Relaxed structures from a DFT study of an O vacancy near the interface of monoclinic HfO2(001) on amorphous SiO2

They can include metastable forms and reference structures, such as a clean host or a free molecule. Learned potentials proposed many of the starting structures, and made any amorphous part.

A reaction's end (H2Hf50O177Si39), relaxed in r2SCAN:
268
Lattice="11.4649 0 0 0.1224 11.5557 0 0 0 26.6217" pbc="T T T"
O 10.498 1.849 0.112
O 0.535 4.089 0.057
O 2.882 8.65 0.089
O 7.945 8.842 0.114
O 3.452 11.33 0.084
O 1.175 6.738 0.214
O 6.165 4.172 0.295
O 2.788 2.304 0.513
O 9.65 5.316 0.526
O 0.593 9.319 0.51
O 7.461 0.264 0.627
Hf 5.688 11.415 0.676
O 5.46 7.02 0.776
Hf 3.546 6.791 0.968
Hf 10.003 9.027 0.983
Hf 0.789 2.244 1.224
Hf 7.768 4.506 1.239
Hf 9.134 0.796 1.407
Hf 4.736 3.205 1.376
Hf 2.412 10.11 1.546
Hf 0.138 5.593 1.585
O 3.614 4.903 1.748
Hf 6.831 8.004 1.682
O 1.194 0.322 1.775
O 8.319 2.701 1.807
O 5.86 9.745 1.888
O 10.643 7.369 2.012
O 5.483 1.461 2.355
O 10.143 10.701 2.415
O 0.923 3.787 2.544
O 7.758 6.181 2.464
O 3.299 8.373 2.569
O 10.826 1.76 2.748
O 8.624 8.685 2.737
O 6.305 4.04 2.816
O 1.691 6.291 2.817
O 3.863 10.984 2.776
O 3.564 2.872 3.237
O 10.337 5.13 3.236
O 8.155 0.573 3.293
O 1.256 9.751 3.28
O 5.907 7.607 3.507
Hf 0.225 0.017 3.663
Hf 7.156 2.313 3.679
Hf 2.634 4.635 3.696
Hf 9.509 6.987 3.721
Hf 4.846 9.371 3.746
Hf 3.986 1.069 4.024
Hf 1.779 7.947 4.133
Hf 8.687 10.319 4.109
Hf 10.876 3.367 4.156
Hf 6.334 5.708 4.169
O 1.947 0.812 4.402
O 8.868 3.054 4.505
O 4.334 5.431 4.458
O 6.67 10.054 4.456
O 11.237 7.569 4.583
O 5.88 1.335 5.028
O 1.324 3.653 5.096
O 8.236 5.948 5.117
O 10.57 10.564 5.071
O 3.656 8.27 5.157
O 4.383 10.74 5.35
O 11.161 1.483 5.355
O 6.614 3.804 5.371
O 2.074 6.098 5.41
O 8.967 8.409 5.398
O 3.61 2.041 5.913
O 1.376 8.975 5.938
O 8.3 11.314 5.944
O 10.511 4.407 5.959
O 5.975 6.609 6.061
Hf 1.607 1.746 6.289
Hf 8.494 4.073 6.338
Hf 6.297 10.977 6.291
Hf 3.94 6.389 6.367
Hf 10.866 8.641 6.369
Hf 9.925 0.423 6.735
Hf 5.336 2.772 6.698
Hf 3.115 9.673 6.747
Hf 0.786 5.085 6.779
Hf 7.714 7.374 6.798
O 2.118 11.445 7.03
O 8.995 2.248 7.131
O 4.354 4.545 7.091
O 6.733 9.153 7.11
O 11.343 6.887 7.266
O 6.232 1.064 7.646
O 1.66 3.373 7.693
O 10.907 10.285 7.69
O 8.593 5.677 7.763
O 4.017 7.979 7.765
O 4.794 10.539 7.932
O 0.112 1.298 7.979
O 7.037 3.646 7.965
O 2.453 5.946 8.032
O 9.368 8.217 8.091
O 4.326 2.472 8.536
O 2.027 9.326 8.541
O 8.856 0.093 8.565
O 11.167 4.734 8.615
O 6.697 7.083 8.688
Hf 7.931 1.894 8.899
Hf 3.347 4.244 8.945
Hf 1.093 11.124 8.908
Hf 5.679 8.841 8.955
Hf 10.263 6.544 9.101
Hf 4.743 0.619 9.248
Hf 0.165 2.92 9.355
Hf 7.146 5.237 9.397
Hf 9.397 9.848 9.438
Hf 2.505 7.565 9.464
O 2.717 0.346 9.59
O 5.127 4.971 9.77
O 7.391 9.582 9.768
O 9.651 2.449 9.871
O 0.54 7.096 10.003
O 6.615 0.864 10.241
O 2.034 3.22 10.26
O 11.287 10.169 10.296
O 9 5.411 10.383
O 4.437 7.784 10.373
O 7.355 3.34 10.499
O 5.108 10.265 10.545
O 0.484 1.057 10.622
O 2.865 5.628 10.614
O 9.728 7.96 10.822
O 4.343 1.63 11.025
O 2.114 8.798 11.144
O 11.252 3.899 11.229
O 8.977 10.918 11.244
Hf 2.395 1.28 11.456
O 6.768 6.151 11.479
Hf 9.212 3.66 11.577
Hf 4.767 5.964 11.56
Hf 7.035 10.488 11.651
Hf 6.131 2.252 11.765
Hf 0.168 8.242 11.82
Hf 10.647 0.066 11.886
Hf 3.824 9.494 11.944
Hf 1.534 4.612 11.977
O 5.048 3.958 12.347
O 2.833 11.136 12.252
Hf 8.413 7.055 12.421
O 7.444 8.763 12.412
O 1.529 6.794 12.61
O 9.591 1.724 12.768
O 2.552 2.935 12.787
O 7.168 0.729 12.857
O 11.007 9.855 12.874
O 7.587 3.143 13.033
O 4.051 7.636 12.954
O 9.389 4.958 13.082
O 5.312 10.64 13.121
O 3.359 5.272 13.249
O 10.539 7.072 13.251
O 0.376 0.431 13.45
O 4.857 1.829 13.512
Si 3.98 3.372 13.478
Si 8.202 1.767 13.631
O 0.501 4.729 13.644
Si 2.81 6.775 13.601
Si 10.632 5.551 13.961
O 1.636 9.372 14.117
Si 4.904 0.293 14.185
H 8.749 10.344 14.234
O 8.022 6.855 14.367
Si 0.458 10.634 14.389
H 8.157 10.645 14.567
O 3.476 0.155 14.869
O 3.898 3.577 15.041
O 2.54 7.152 15.14
O 8.123 1.686 15.248
O 5.979 0.301 15.388
O 10.468 5.329 15.558
Si 1.964 8.621 15.554
O 9.442 8.517 15.779
O 1.242 11.337 15.776
Si 8.27 7.401 15.858
Si 10.711 9.488 16.05
Si 2.786 11.144 16.14
Si 6.815 1.4 16.226
O 3.067 9.538 16.302
O 6.872 7.953 16.425
O 0.583 8.539 16.372
O 5.962 2.764 16.466
Si 4.558 3.589 16.498
O 4.75 5.149 16.839
O 8.721 6.34 17.032
Si 10.146 5.588 17.128
O 10.342 10.321 17.393
O 3.184 0.318 17.475
O 3.454 2.958 17.481
O 4.57 7.688 17.581
O 7.178 0.766 17.661
O 11.348 6.486 17.735
Si 6.057 8.331 17.752
Si 4.113 6.168 17.925
O 6.217 9.927 17.854
O 2.509 6.037 18.02
O 10.056 4.345 18.202
Si 2.989 1.673 18.328
O 1.438 1.786 18.741
Si 7.032 11.059 18.671
Si 1.101 6.289 18.777
Si 10.102 10.535 18.964
O 6.594 7.715 19.17
O 8.493 10.614 19.228
O 4.819 5.748 19.319
O 10.744 0.322 19.422
O 3.964 1.623 19.599
Si 10.71 4.24 19.716
O 0.671 5.023 19.698
O 1.28 7.596 19.69
O 10.753 9.328 19.84
Si 0.364 1.409 19.896
O 6.033 11.383 19.897
Si 6.067 6.468 20.053
O 10.973 2.733 20.202
O 7.3 5.461 20.286
O 1.83 10.025 20.445
Si 0.696 8.852 20.489
Si 4.82 0.75 20.642
O 9.745 4.878 20.856
O 1.2 0.899 21.205
O 5.755 1.75 21.483
Si 8.281 5.02 21.495
O 5.465 6.87 21.515
O 3.826 11.474 21.512
Si 2.227 11.144 21.565
O 5.192 4.231 21.986
O 7.714 3.595 22.091
O 0.475 8.465 22.054
Si 6.209 3.019 22.342
Si 5.024 5.733 22.58
O 8.27 6.184 22.653
O 1.765 10.531 23.016
O 3.535 5.865 23.13
Si 0.746 9.3 23.41
O 6.053 2.486 23.876
O 5.998 5.837 23.871
Si 7.398 6.603 23.973
O 10.804 9.825 23.986
O 7.129 8.168 24.25
O 10.123 0.71 24.34
O 11.226 2.997 24.42
O 1.72 4.666 24.369
O 8.293 10.411 24.506
O 3.531 1.441 24.582
Si 3.222 5.184 24.575
O 1.33 8.36 24.591
O 10.731 5.522 24.759
Si 9.817 10.773 24.818
Si 4.814 2.438 24.89
O 4.151 3.9 24.943
Si 0.337 4.365 25.067
Si 11.091 1.623 25.209
O 8.163 6.025 25.287
Si 7.282 9.41 25.294
O 1.128 1.079 25.668
O 3.449 6.224 25.731
O 5.951 10.2 25.716
Si 9.696 6.228 25.773
Si 2.763 1.101 25.972
O 10.145 7.738 26.01
Si 1.383 8.216 26.193
O 5.229 1.836 26.36
O 9.977 10.78 26.439

A reaction's end (H2Hf50O177Si39), relaxed in r2SCAN:
268
Lattice="11.4649 0 0 0.1224 11.5557 0 0 0 26.6217" pbc="T T T"
O 10.49 1.851 0.11
O 0.527 4.093 0.058
O 2.895 8.648 0.123
O 7.94 8.845 0.115
O 3.451 11.332 0.091
O 1.171 6.744 0.216
O 6.162 4.167 0.288
O 2.789 2.308 0.506
O 9.646 5.323 0.525
O 0.599 9.326 0.529
O 7.466 0.258 0.629
Hf 5.692 11.419 0.669
O 5.454 7.012 0.797
Hf 3.54 6.784 0.993
Hf 10.001 9.033 0.984
Hf 0.785 2.249 1.221
Hf 7.762 4.51 1.236
Hf 9.133 0.804 1.411
Hf 4.734 3.198 1.363
Hf 0.134 5.599 1.586
Hf 2.417 10.117 1.566
Hf 6.825 8.011 1.686
O 1.2 0.333 1.782
O 8.31 2.703 1.801
O 3.616 4.891 1.756
O 5.847 9.748 1.886
O 10.637 7.374 2.008
O 5.482 1.463 2.345
O 10.139 10.708 2.412
O 0.92 3.79 2.543
O 7.757 6.185 2.462
O 3.3 8.376 2.595
O 10.82 1.767 2.737
O 8.619 8.693 2.735
O 6.299 4.045 2.81
O 1.702 6.295 2.808
O 3.86 10.985 2.797
O 3.556 2.864 3.234
O 10.341 5.141 3.238
O 8.157 0.583 3.303
O 1.25 9.756 3.281
O 5.911 7.612 3.518
Hf 0.215 0.021 3.659
Hf 7.145 2.319 3.679
Hf 2.633 4.631 3.693
Hf 9.503 6.993 3.718
Hf 4.846 9.373 3.763
Hf 3.98 1.072 4.035
Hf 1.784 7.953 4.138
Hf 8.674 10.323 4.113
Hf 10.868 3.371 4.15
Hf 6.33 5.707 4.167
O 1.942 0.801 4.416
O 8.857 3.079 4.482
O 4.33 5.427 4.463
O 6.663 10.064 4.46
O 11.237 7.58 4.573
O 5.875 1.333 5.033
O 1.32 3.655 5.094
O 8.229 5.95 5.112
O 10.561 10.57 5.068
O 3.66 8.268 5.178
O 11.147 1.487 5.327
O 6.598 3.797 5.368
O 2.073 6.105 5.402
O 8.961 8.409 5.391
O 4.381 10.741 5.371
O 3.602 2.051 5.915
O 1.375 9.004 5.927
O 10.506 4.397 5.961
O 8.291 11.289 5.965
O 5.971 6.596 6.067
Hf 1.593 1.755 6.281
Hf 8.481 4.076 6.329
Hf 6.287 10.976 6.314
Hf 3.94 6.381 6.371
Hf 10.863 8.654 6.354
Hf 9.914 0.44 6.726
Hf 5.33 2.756 6.711
Hf 0.781 5.101 6.768
Hf 7.707 7.374 6.796
Hf 3.116 9.674 6.765
O 8.939 2.232 7.082
O 4.35 4.529 7.103
O 6.712 9.143 7.109
O 2.153 11.468 7.065
O 11.341 6.904 7.242
O 6.219 1.06 7.66
O 1.655 3.388 7.695
O 10.897 10.292 7.689
O 8.594 5.677 7.753
O 4.022 7.974 7.783
O 0.108 1.32 7.909
O 7.021 3.654 7.961
O 2.458 5.949 8.019
O 4.79 10.533 7.974
O 9.362 8.223 8.076
O 2.005 9.309 8.524
O 8.889 0.128 8.595
O 4.294 2.436 8.565
O 11.184 4.78 8.597
O 6.695 7.079 8.691
Hf 7.903 1.909 8.892
Hf 3.335 4.226 8.939
Hf 1.075 11.129 8.881
Hf 5.683 8.836 8.975
Hf 10.255 6.556 9.082
Hf 4.717 0.605 9.325
Hf 0.135 2.945 9.322
Hf 7.143 5.233 9.398
Hf 2.542 7.565 9.445
Hf 9.408 9.853 9.422
O 2.7 0.233 9.707
O 7.404 9.593 9.743
O 9.615 2.589 9.753
O 5.117 4.939 9.769
O 0.555 7.134 9.983
O 6.622 0.856 10.249
O 2.036 3.149 10.274
O 11.305 10.133 10.309
O 0.39 1.052 10.45
O 8.982 5.485 10.37
O 4.45 7.75 10.399
O 7.329 3.349 10.515
O 2.846 5.59 10.59
O 5.116 10.216 10.598
O 9.746 7.997 10.807
O 4.331 1.534 11.13
O 2.174 8.832 11.115
O 11.268 3.936 11.187
O 9.032 10.848 11.264
Hf 2.286 1.32 11.445
O 6.755 6.126 11.488
Hf 9.194 3.667 11.585
Hf 4.769 5.884 11.571
Hf 7.045 10.464 11.65
Hf 0.203 8.261 11.724
Hf 6.207 2.198 11.836
Hf 10.643 0.13 11.865
Hf 1.545 4.596 11.983
Hf 3.877 9.37 12.024
O 5.105 3.899 12.41
Hf 8.42 7.04 12.383
O 7.456 8.747 12.412
O 9.756 1.88 12.497
O 2.82 11.088 12.467
O 1.546 6.828 12.558
O 7.198 0.634 12.83
O 2.595 2.927 12.793
O 0.821 0.815 12.939
O 0.148 10.066 12.887
O 7.741 2.938 13.019
O 9.373 5.041 13.044
O 4.131 7.54 12.962
O 5.348 10.566 13.146
O 3.337 5.257 13.204
O 10.547 7.159 13.2
Si 4.034 3.262 13.497
Si 1.503 10.875 13.541
Si 8.475 1.476 13.611
O 4.872 1.739 13.596
O 0.479 4.788 13.617
Si 2.812 6.751 13.575
H 9.28 0.164 13.821
Si 10.621 5.633 13.926
O 2.258 9.293 13.899
Si 5.062 0.202 14.249
O 8.037 6.879 14.352
O 3.956 3.622 15.028
O 2.476 7.093 15.118
O 1.398 11.303 15.146
O 3.879 11.47 15.114
H 10.404 10.71 15.172
O 8.241 1.783 15.251
O 6.213 0.272 15.359
Si 1.889 8.596 15.359
O 10.467 5.429 15.524
O 0.308 8.594 15.625
Si 8.159 7.428 15.85
O 9.137 8.719 15.867
Si 10.499 9.549 16.031
Si 2.694 11.06 16.1
Si 6.959 1.442 16.195
O 6.004 2.753 16.447
O 6.705 7.822 16.407
Si 4.61 3.582 16.489
O 2.673 9.472 16.47
O 4.752 5.137 16.894
O 8.724 6.422 17.021
Si 10.155 5.683 17.094
O 2.685 0.329 17.447
O 3.476 2.896 17.404
O 4.489 7.724 17.618
O 10.681 10.051 17.555
O 7.236 0.796 17.662
O 11.367 6.608 17.675
Si 5.998 8.335 17.751
O 6.265 9.927 17.801
Si 4.077 6.18 17.939
O 2.477 6.026 18.016
O 10.072 4.437 18.167
Si 2.907 1.688 18.284
Si 7.097 11.058 18.625
Si 1.08 6.35 18.761
O 1.449 2.035 18.855
Si 10.204 10.519 19.018
O 8.581 10.594 19.118
O 6.538 7.75 19.181
O 10.81 0.372 19.346
O 4.006 1.44 19.416
O 4.76 5.789 19.355
Si 10.673 4.298 19.701
O 0.617 5.109 19.697
O 1.275 7.67 19.651
Si 0.355 1.493 19.92
O 6.127 11.341 19.898
Si 6.017 6.505 20.072
O 10.766 9.425 20.078
O 10.901 2.785 20.209
O 7.25 5.496 20.283
O 1.885 10.055 20.469
Si 4.862 0.718 20.566
Si 0.753 8.884 20.551
O 9.697 4.933 20.827
O 1.193 0.931 21.21
O 5.737 1.82 21.343
Si 8.24 5.051 21.483
O 5.439 6.905 21.544
O 3.855 11.527 21.501
Si 2.254 11.194 21.575
O 5.155 4.26 21.979
O 7.679 3.621 22.07
O 0.618 8.433 22.103
Si 6.172 3.036 22.286
Si 5.003 5.754 22.597
O 8.247 6.204 22.649
O 1.794 10.584 23.03
O 3.519 5.89 23.157
Si 0.806 9.327 23.434
O 6.002 2.438 23.797
O 5.988 5.833 23.88
Si 7.384 6.607 23.978
O 10.837 9.829 23.968
O 10.127 0.705 24.333
O 7.108 8.169 24.255
O 11.217 2.998 24.421
O 1.718 4.655 24.376
O 8.314 10.389 24.494
O 3.508 1.431 24.574
Si 3.217 5.178 24.589
O 1.379 8.402 24.624
O 10.73 5.527 24.758
Si 9.836 10.761 24.807
Si 4.799 2.42 24.858
O 4.155 3.89 24.92
Si 0.33 4.365 25.069
Si 11.084 1.622 25.209
O 8.161 6.031 25.284
Si 7.287 9.413 25.292
O 1.12 1.08 25.677
O 5.96 10.215 25.705
O 3.446 6.198 25.763
Si 9.695 6.236 25.771
Si 2.756 1.098 25.974
O 10.143 7.748 26.005
Si 1.396 8.228 26.219
O 5.232 1.83 26.33
O 9.989 10.774 26.428

A reaction's end (H2Hf50O177Si39), relaxed in r2SCAN:
268
Lattice="11.4649 0 0 0.1224 11.5557 0 0 0 26.6217" pbc="T T T"
O 0.534 4.092 0.049
O 10.483 1.854 0.106
O 2.869 8.65 0.076
O 7.935 8.858 0.127
O 3.439 11.326 0.088
O 1.161 6.742 0.194
O 6.133 4.171 0.298
O 2.769 2.301 0.51
O 9.647 5.302 0.549
O 0.58 9.319 0.495
O 7.444 0.27 0.622
Hf 5.67 11.419 0.685
O 5.452 7.026 0.763
Hf 3.539 6.792 0.947
Hf 9.992 9.028 0.98
Hf 0.772 2.243 1.222
Hf 7.742 4.506 1.235
Hf 9.116 0.8 1.403
Hf 4.712 3.201 1.378
Hf 2.395 10.104 1.542
Hf 0.13 5.595 1.583
O 3.598 4.908 1.748
Hf 6.818 8.003 1.686
O 1.18 0.321 1.775
O 8.299 2.703 1.806
O 5.849 9.744 1.893
O 10.632 7.37 2.01
O 5.464 1.459 2.357
O 10.123 10.702 2.405
O 0.907 3.784 2.542
O 7.743 6.176 2.464
O 3.283 8.368 2.562
O 10.808 1.758 2.744
O 8.611 8.68 2.738
O 6.287 4.036 2.82
O 1.674 6.288 2.82
O 3.845 10.978 2.777
O 3.538 2.865 3.234
O 10.33 5.131 3.242
O 8.135 0.571 3.289
O 1.235 9.743 3.27
O 5.885 7.595 3.504
Hf 0.205 0.012 3.657
Hf 7.137 2.31 3.684
Hf 2.615 4.631 3.697
Hf 9.493 6.981 3.72
Hf 4.828 9.364 3.748
Hf 3.967 1.064 4.027
Hf 1.765 7.944 4.13
Hf 8.664 10.316 4.106
Hf 10.855 3.365 4.157
Hf 6.315 5.701 4.174
O 1.929 0.798 4.408
O 8.849 3.049 4.508
O 4.316 5.409 4.471
O 6.651 10.042 4.461
O 11.223 7.563 4.58
O 5.86 1.326 5.032
O 1.305 3.645 5.1
O 8.218 5.939 5.121
O 10.546 10.559 5.06
O 3.64 8.258 5.159
O 11.142 1.476 5.347
O 6.595 3.792 5.384
O 2.057 6.088 5.417
O 8.949 8.397 5.396
O 4.366 10.732 5.353
O 3.589 2.045 5.91
O 1.358 8.979 5.928
O 8.277 11.308 5.941
O 10.493 4.393 5.968
O 5.954 6.599 6.062
Hf 1.585 1.741 6.288
Hf 6.276 10.965 6.3
Hf 8.474 4.063 6.35
Hf 3.922 6.368 6.378
Hf 10.849 8.627 6.36
Hf 9.904 0.419 6.726
Hf 5.314 2.755 6.713
Hf 3.102 9.658 6.749
Hf 0.769 5.075 6.787
Hf 7.697 7.355 6.801
O 2.122 11.444 7.04
O 8.972 2.241 7.141
O 4.349 4.535 7.124
O 6.713 9.134 7.111
O 11.322 6.873 7.262
O 6.209 1.052 7.657
O 1.642 3.361 7.706
O 10.88 10.276 7.672
O 8.573 5.66 7.775
O 4 7.962 7.772
O 4.774 10.524 7.938
O 0.095 1.292 7.961
O 7.013 3.632 7.99
O 2.435 5.928 8.043
O 9.348 8.196 8.075
O 4.284 2.441 8.544
O 2.001 9.302 8.524
O 8.831 0.083 8.55
O 11.151 4.725 8.631
O 6.666 7.048 8.694
Hf 7.906 1.878 8.909
Hf 1.084 11.113 8.887
Hf 3.318 4.218 8.969
Hf 5.658 8.816 8.955
Hf 10.24 6.529 9.1
Hf 4.699 0.6 9.28
Hf 0.154 2.906 9.367
Hf 7.108 5.215 9.427
Hf 9.377 9.833 9.4
Hf 2.487 7.553 9.471
O 2.695 0.279 9.648
O 7.384 9.541 9.747
O 5.099 4.914 9.829
O 9.632 2.424 9.891
O 0.519 7.114 9.984
O 6.587 0.839 10.252
O 2.014 3.189 10.291
O 11.265 10.147 10.263
O 8.971 5.394 10.401
O 4.421 7.743 10.399
O 7.33 3.304 10.531
O 5.114 10.227 10.532
O 0.465 1.03 10.557
O 2.832 5.603 10.624
O 9.708 7.946 10.805
O 4.307 1.608 11.065
O 2.106 8.821 11.133
O 8.962 10.916 11.193
O 11.235 3.872 11.252
Hf 2.323 1.206 11.53
O 6.729 6.117 11.524
Hf 9.199 3.648 11.595
Hf 4.723 5.913 11.612
Hf 7.035 10.454 11.628
Hf 10.618 0.07 11.81
Hf 6.118 2.195 11.789
Hf 0.144 8.267 11.79
Hf 3.847 9.441 11.94
Hf 1.535 4.586 12.013
O 2.967 11.114 12.31
O 5.012 3.871 12.43
Hf 8.413 7.04 12.412
O 7.47 8.747 12.403
O 1.485 6.824 12.572
O 9.615 1.685 12.793
O 2.524 2.88 12.833
O 11.027 9.925 12.839
O 7.194 0.672 12.873
O 4.016 7.644 13.009
O 7.587 3.088 13.056
O 9.361 4.962 13.094
O 5.407 10.533 13.102
O 0.58 0.503 13.219
O 3.3 5.307 13.244
O 10.521 7.088 13.228
Si 3.98 3.175 13.514
O 4.8 1.662 13.57
Si 8.22 1.715 13.643
Si 2.737 6.794 13.601
O 0.473 4.756 13.656
Si 10.601 5.577 13.969
O 1.627 9.467 14.125
Si 4.962 0.111 14.223
Si 0.545 10.811 14.305
O 8.112 6.929 14.387
O 3.89 3.534 15.043
O 3.745 11.253 14.957
O 2.353 7.169 15.123
O 8.177 1.619 15.259
O 6.052 0.232 15.399
Si 1.694 8.602 15.528
O 9.093 9.099 15.509
O 10.418 5.359 15.566
O 1.316 11.543 15.656
Si 8.308 7.691 15.785
Si 10.536 9.774 15.86
O 0.168 8.528 16.044
Si 6.858 1.354 16.226
Si 2.745 11.047 16.195
H 11.167 2.001 16.425
O 6.005 2.729 16.404
O 6.848 7.913 16.422
Si 4.609 3.562 16.475
O 2.635 9.449 16.543
H 10.623 2.49 16.554
O 4.814 5.127 16.789
O 9.09 6.914 17.008
Si 10.288 5.838 17.11
O 10.372 10.474 17.32
O 3.204 0.281 17.468
O 3.53 2.928 17.48
O 0.216 6.495 17.6
O 4.615 7.67 17.63
O 7.186 0.773 17.692
Si 6.101 8.326 17.775
Si 4.249 6.118 17.94
O 6.255 9.923 17.863
O 2.676 5.93 18.163
Si 3.042 1.645 18.315
O 10.016 4.688 18.268
O 1.495 1.787 18.722
Si 7.066 11.052 18.692
Si 1.257 6.311 18.811
Si 10.148 10.583 18.908
O 6.676 7.73 19.188
O 8.543 10.61 19.21
O 5.041 5.659 19.271
O 10.769 0.36 19.429
O 4.027 1.59 19.576
Si 10.721 4.369 19.731
O 1.411 7.665 19.664
O 10.838 9.345 19.712
O 0.688 5.133 19.763
Si 0.384 1.471 19.858
O 6.074 11.348 19.936
O 10.983 2.813 20.041
Si 6.182 6.468 20.069
O 7.434 5.509 20.353
Si 0.761 8.91 20.435
O 1.858 10.116 20.426
Si 4.863 0.745 20.655
O 9.826 4.876 20.987
O 1.206 0.988 21.196
O 5.812 1.757 21.47
O 5.489 6.858 21.495
O 3.836 11.531 21.542
Si 8.351 5.029 21.592
Si 2.227 11.226 21.566
O 5.219 4.227 21.97
O 0.492 8.528 21.998
O 7.742 3.607 22.152
Si 6.233 3.021 22.353
Si 5.035 5.727 22.563
O 8.311 6.185 22.754
O 1.739 10.592 23.003
O 3.539 5.856 23.099
Si 0.738 9.338 23.379
O 6.035 2.48 23.879
O 5.988 5.829 23.869
Si 7.38 6.596 24.032
O 10.783 9.833 23.956
O 10.106 0.715 24.335
O 1.688 4.719 24.349
O 7.104 8.161 24.286
O 11.243 2.989 24.412
Si 3.207 5.192 24.549
O 8.276 10.408 24.502
O 3.512 1.431 24.581
O 1.319 8.394 24.565
O 10.678 5.495 24.764
Si 9.802 10.774 24.806
Si 4.789 2.436 24.886
O 4.114 3.893 24.918
Si 0.322 4.37 25.062
Si 11.081 1.619 25.206
Si 7.267 9.42 25.308
O 8.113 6.017 25.369
O 1.112 1.064 25.671
O 3.449 6.229 25.708
O 5.934 10.207 25.723
Si 9.671 6.214 25.797
Si 2.746 1.094 25.973
O 10.12 7.727 26.009
Si 1.371 8.222 26.17
O 5.203 1.838 26.359
O 9.966 10.778 26.427
